Relaxed crystal structures

Mg2Zn2SiN4 (I-42m), relaxed in r2SCAN:
{"group": "I-42m", "cell": {"a": 4.98, "c": 8.197}, "sites": [["Mg", "4e", 0, 0, 0.33], ["Zn", "4d", 0, 0.5, 0.25], ["Si", "2a", 0, 0, 0], ["N", "8i", 0.2022, 0.2022, 0.1289]]}

Mg2Zn2SiN4 (Cmcm), relaxed in r2SCAN:
{"group": "Cmcm", "cell": {"a": 8.027, "b": 7.726, "c": 6.323}, "sites": [["Zn", "8e", 0.1621, 0, 0], ["Mg", "8g", 0.3402, 0.2187, 0.25], ["Si", "4c", 0, 0.3357, 0.25], ["N", "8f", 0, 0.2101, 0.0137], ["N", "8g", 0.1904, 0.4502, 0.25]]}

Mg2Zn2SiN4 (Pbca), relaxed in r2SCAN:
{"group": "Pbca", "cell": {"a": 6.662, "b": 5.537, "c": 22.095}, "sites": [["N", "8c", 0.1235, 0.2508, -0.0069], ["Mg", "8c", 0.138, 0.5784, 0.0407], ["Zn", "8c", 0.6142, 0.5846, 0.0474], ["N", "8c", 0.1616, 0.5562, 0.1345], ["N", "8c", 0.593, 0.621, 0.1376], ["Si", "8c", 0.1363, 0.2477, 0.1592], ["Mg", "8c", 0.6148, 0.2461, 0.1509], ["N", "8c", 0.1333, 0.2529, 0.2389], ["Zn", "8c", 0.122, 0.5904, 0.2586]]}

Mg2Zn2SiN4 (Pbca), relaxed in r2SCAN:
{"group": "Pbca", "cell": {"a": 6.361, "b": 5.459, "c": 24.376}, "sites": [["N", "8c", 0.1242, 0.2497, -0.0031], ["Mg", "8c", 0.1315, 0.5779, 0.041], ["Mg", "8c", 0.6195, 0.5897, 0.0421], ["N", "8c", 0.1555, 0.5598, 0.1279], ["N", "8c", 0.6017, 0.6123, 0.1272], ["Si", "8c", 0.1276, 0.2472, 0.152], ["Zn", "8c", 0.6176, 0.2533, 0.1369], ["N", "8c", 0.1253, 0.2556, 0.2229], ["Zn", "8c", 0.1188, 0.5934, 0.2482]]}

Mg2Zn2SiN4 (Pbca), relaxed in r2SCAN:
{"group": "Pbca", "cell": {"a": 6.651, "b": 5.597, "c": 23.605}, "sites": [["Mg", "8c", 0.1336, 0.4128, 0.0391], ["Zn", "8c", 0.6177, 0.4412, 0.0526], ["N", "8c", 0.1339, 0.0893, 0.0768], ["N", "8c", 0.6251, 0.0972, 0.052], ["Si", "8c", 0.1316, 0.0842, 0.1472], ["Mg", "8c", 0.6173, 0.0949, 0.1393], ["N", "8c", 0.1605, 0.3938, 0.1733], ["N", "8c", 0.5958, 0.4605, 0.1733], ["Zn", "8c", 0.1246, 0.4264, 0.2506]]}

Mg2Zn2SiN4 (Pbca), relaxed in r2SCAN:
{"group": "Pbca", "cell": {"a": 6.419, "b": 5.507, "c": 23.436}, "sites": [["N", "8c", 0.1224, 0.2491, -0.0057], ["Mg", "8c", 0.1385, 0.5764, 0.0397], ["Zn", "8c", 0.6154, 0.5877, 0.0453], ["N", "8c", 0.1579, 0.5603, 0.1279], ["N", "8c", 0.6023, 0.6116, 0.1326], ["Si", "8c", 0.1342, 0.2526, 0.1554], ["Zn", "8c", 0.6116, 0.2483, 0.1352], ["N", "8c", 0.129, 0.2596, 0.227], ["Mg", "8c", 0.1333, 0.5851, 0.2601]]}

Mg2Zn2SiN4 (P63cm), relaxed in r2SCAN:
{"group": "P6_3cm", "cell": {"a": 5.655, "c": 22.111}, "sites": [["N", "2a", 0, 0, 0.003], ["N", "4b", "1/3", "2/3", -0.0093], ["Mg", "6c", 0.3454, 0, 0.0383], ["N", "6c", 0.3949, 0, 0.1315], ["Si", "4b", "1/3", "2/3", 0.1566], ["Mg", "2a", 0, 0, 0.1599], ["N", "4b", "1/3", "2/3", 0.2347], ["N", "2a", 0, 0, 0.2572], ["Zn", "6c", 0.3462, 0, 0.2585], ["Si", "2a", 0, 0, 0.3388], ["Mg", "4b", "1/3", "2/3", 0.3557], ["N", "6c", 0.294, 0, 0.3607], ["Zn", "6c", 0.3168, 0, 0.4513]]}

Mg2Zn2SiN4 (Cmc21), relaxed in r2SCAN:
{"group": "Cmc2_1", "cell": {"a": 9.656, "b": 5.578, "c": 22.844}, "sites": [["N", "4a", 0, 0.0018, 0.004], ["N", "8b", 0.3326, -0.001, -0.0035], ["Mg", "4a", 0, 0.3429, 0.043], ["Mg", "8b", 0.1694, 0.8284, 0.0429], ["N", "4a", 0, 0.3883, 0.1335], ["N", "8b", 0.1936, 0.807, 0.1334], ["Si", "8b", 0.333, 0.0009, 0.1575], ["Mg", "4a", 0, -0.0009, 0.1645], ["N", "8b", 0.333, 0.0014, 0.2328], ["N", "4a", 0, 0.0016, 0.263], ["Zn", "4a", 0, 0.3519, 0.2593], ["Zn", "8b", 0.1766, 0.8242, 0.2614], ["Si", "4a", 0, -0.0028, 0.3407], ["Zn", "8b", 0.3345, -0.0044, 0.3586], ["N", "4a", 0, 0.2936, 0.3658], ["N", "8b", 0.1496, 0.8467, 0.3636], ["Zn", "4a", 0, 0.3241, 0.4563], ["Mg", "8b", 0.1617, 0.8389, 0.4553]]}

Mg2Zn2SiN4 (Pbca), no spin, relaxed in r2SCAN:
{"group": "Pbca", "cell": {"a": 6.339, "b": 5.443, "c": 24.555}, "sites": [["N", "8c", 0.1242, 0.2499, -0.0029], ["Mg", "8c", 0.1313, 0.578, 0.0409], ["Mg", "8c", 0.6198, 0.5896, 0.0417], ["N", "8c", 0.1554, 0.5613, 0.1276], ["N", "8c", 0.6017, 0.613, 0.126], ["Si", "8c", 0.1267, 0.2486, 0.151], ["Zn", "8c", 0.6177, 0.2536, 0.1361], ["N", "8c", 0.122, 0.2514, 0.2216], ["Zn", "8c", 0.1194, 0.9112, 0.2469]]}

Mg2Zn2SiN4 (Pca21), relaxed in r2SCAN:
{"group": "Pca2_1", "cell": {"a": 5.471, "b": 6.365, "c": 24.349}, "sites": [["N", "4a", 0.2508, 0.8742, -0.004], ["Mg", "4a", 0.5792, 0.8834, 0.04], ["Mg", "4a", 0.5893, 0.3672, 0.0411], ["N", "4a", 0.561, 0.9048, 0.1278], ["N", "4a", 0.6127, 0.3516, 0.1253], ["Si", "4a", 0.2467, 0.8753, 0.1518], ["Zn", "4a", 0.2545, 0.3683, 0.1347], ["N", "4a", 0.2515, 0.8686, 0.222], ["Mg", "4a", 0.5898, 0.8731, 0.2493], ["Zn", "4a", 0.5931, 0.3722, 0.2522], ["N", "4a", 0.2584, 0.3769, 0.2787], ["Si", "4a", 0.2503, 0.3804, 0.3489], ["Zn", "4a", 0.2536, 0.8665, 0.3671], ["N", "4a", 0.5613, 0.4055, 0.3735], ["N", "4a", 0.6131, 0.8514, 0.373], ["Mg", "4a", 0.5749, 0.3823, 0.4588], ["Zn", "4a", 0.5914, 0.8679, 0.4573], ["N", "4a", 0.2499, 0.375, 0.5032]]}

Mg2Zn2SiN4 (Pbca), relaxed in r2SCAN:
{"group": "Pbca", "cell": {"a": 6.325, "b": 5.435, "c": 24.659}, "sites": [["N", "8c", 0.1247, 0.2534, -0.0006], ["Mg", "8c", 0.129, 0.587, 0.0413], ["Mg", "8c", 0.6219, 0.5806, 0.0413], ["N", "8c", 0.1538, 0.6087, 0.1282], ["N", "8c", 0.6021, 0.5601, 0.1259], ["Si", "8c", 0.1264, 0.9227, 0.151], ["Zn", "8c", 0.6184, 0.918, 0.1376], ["N", "8c", 0.1205, 0.9209, 0.2214], ["Zn", "8c", 0.1204, 0.2612, 0.2467]]}

Mg4SiN4 (Pbca), relaxed in r2SCAN:
{"group": "Pbca", "cell": {"a": 6.774, "b": 5.635, "c": 21.727}, "sites": [["N", "8c", 0.1242, 0.2501, -0.0057], ["Mg", "8c", 0.1344, 0.575, 0.0436], ["Mg", "8c", 0.6151, 0.5917, 0.047], ["N", "8c", 0.1605, 0.5539, 0.1398], ["N", "8c", 0.5916, 0.6174, 0.141], ["Si", "8c", 0.1336, 0.243, 0.1636], ["Mg", "8c", 0.6168, 0.2456, 0.1546], ["N", "8c", 0.1305, 0.2488, 0.2437], ["Mg", "8c", 0.1222, 0.5884, 0.2565]]}

Mg2Zn2SiN4 (Pbca), no spin, relaxed in r2SCAN:
{"group": "Pbca", "cell": {"a": 6.816, "b": 5.596, "c": 21.109}, "sites": [["N", "8c", 0.1226, 0.2507, -0.0104], ["Zn", "8c", 0.1423, 0.5663, 0.0414], ["Zn", "8c", 0.6063, 0.6009, 0.046], ["N", "8c", 0.1634, 0.5558, 0.1364], ["N", "8c", 0.59, 0.6237, 0.1387], ["Si", "8c", 0.1354, 0.2466, 0.1619], ["Mg", "8c", 0.6148, 0.2455, 0.1459], ["N", "8c", 0.1304, 0.2503, 0.2436], ["Mg", "8c", 0.1231, 0.5918, 0.2587]]}

Mg2Zn2SiN4 (Pbca), relaxed in r2SCAN+rVV10:
{"group": "Pbca", "cell": {"a": 6.656, "b": 5.527, "c": 22.012}, "sites": [["N", "8c", 0.1235, 0.2509, -0.0069], ["Mg", "8c", 0.138, 0.5785, 0.0407], ["Zn", "8c", 0.6142, 0.5849, 0.0475], ["N", "8c", 0.1615, 0.5567, 0.1346], ["N", "8c", 0.5931, 0.6214, 0.1377], ["Si", "8c", 0.1364, 0.2482, 0.1593], ["Mg", "8c", 0.6147, 0.246, 0.1511], ["N", "8c", 0.1332, 0.253, 0.2393], ["Zn", "8c", 0.1221, 0.5907, 0.2588]]}

Mg2Zn2SiN4 (P-1), relaxed in r2SCAN:
{"group": "P-1", "cell": {"a": 5.462, "b": 6.405, "c": 11.88, "alpha": 97.26, "beta": 102.01, "gamma": 90.73}, "sites": [["Mg", "2i", 0.1171, 0.212, 0.4121], ["Mg", "2i", 0.2411, 0.134, 0.0069], ["Mg", "2i", 0.2613, 0.6035, 0.0054], ["Mg", "2i", 0.3184, 0.3383, 0.8016], ["Zn", "2i", 0.1776, 0.4117, 0.1933], ["Zn", "2i", 0.3363, 0.8429, 0.8282], ["Zn", "2i", 0.3987, 0.5358, 0.6028], ["Zn", "2i", 0.4115, 0.0433, 0.6196], ["Si", "2i", 0.1249, 0.7199, 0.4055], ["Si", "2i", 0.1599, 0.9003, 0.1815], ["N", "2i", 0.0089, 0.886, 0.8706], ["N", "2i", 0.0165, 0.3316, 0.8866], ["N", "2i", 0.2036, 0.2888, 0.6197], ["N", "2i", 0.2188, 0.9232, 0.3342], ["N", "2i", 0.2336, 0.7849, 0.5547], ["N", "2i", 0.2368, 0.4789, 0.363], ["N", "2i", 0.4403, 0.8959, 0.1302], ["N", "2i", 0.4793, 0.3926, 0.1113]]}

Mg2Zn2SiN4 (P-1), no spin, relaxed in r2SCAN:
{"group": "P-1", "cell": {"a": 5.188, "b": 6.253, "c": 13.443, "alpha": 100.38, "beta": 106.75, "gamma": 94.79}, "sites": [["Zn", "2i", -0.0207, 0.1689, 0.3748], ["Mg", "2i", 0.2244, 0.1464, 0.0155], ["Mg", "2i", 0.2528, 0.5872, 0.0009], ["Mg", "2i", 0.272, 0.2816, 0.7957], ["Mg", "2i", 0.2387, 0.4818, 0.2095], ["Si", "2i", 0.2727, 0.7674, 0.827], ["Zn", "2i", 0.3903, 0.5591, 0.5901], ["Zn", "2i", 0.5101, 0.0654, 0.6025], ["Zn", "2i", 0.016, 0.6835, 0.3867], ["Si", "2i", 0.1676, 0.9436, 0.1771], ["N", "2i", 0.0395, 0.8724, 0.8922], ["N", "2i", -0.0227, 0.3164, 0.8993], ["N", "2i", 0.4142, 0.3363, 0.6639], ["N", "2i", 0.112, 0.9326, 0.2989], ["N", "2i", 0.2572, 0.7923, 0.532], ["N", "2i", -0.0351, 0.393, 0.2868], ["N", "2i", 0.4956, 0.9978, 0.165], ["N", "2i", 0.5181, 0.4014, 0.103]]}

Mg2Zn2SiN4 (P-1), relaxed in r2SCAN+rVV10:
{"group": "P-1", "cell": {"a": 5.454, "b": 6.403, "c": 11.793, "alpha": 97.28, "beta": 102.06, "gamma": 90.67}, "sites": [["Mg", "2i", 0.1192, 0.2126, 0.4123], ["Mg", "2i", 0.2443, 0.133, 0.0066], ["Mg", "2i", 0.2603, 0.6042, 0.0046], ["Mg", "2i", 0.3181, 0.3376, 0.8012], ["Zn", "2i", 0.1773, 0.4122, 0.1932], ["Zn", "2i", 0.3348, 0.841, 0.8249], ["Zn", "2i", 0.3988, 0.5347, 0.6031], ["Zn", "2i", 0.4117, 0.0429, 0.6201], ["Si", "2i", 0.1252, 0.7207, 0.4067], ["Si", "2i", 0.1599, 0.901, 0.1815], ["N", "2i", 0.0092, 0.8848, 0.8704], ["N", "2i", 0.0166, 0.331, 0.8867], ["N", "2i", 0.2034, 0.2876, 0.6185], ["N", "2i", 0.2192, 0.9237, 0.3351], ["N", "2i", 0.2335, 0.7847, 0.5572], ["N", "2i", 0.2371, 0.48, 0.3638], ["N", "2i", 0.4412, 0.897, 0.1301], ["N", "2i", 0.4801, 0.3932, 0.112]]}
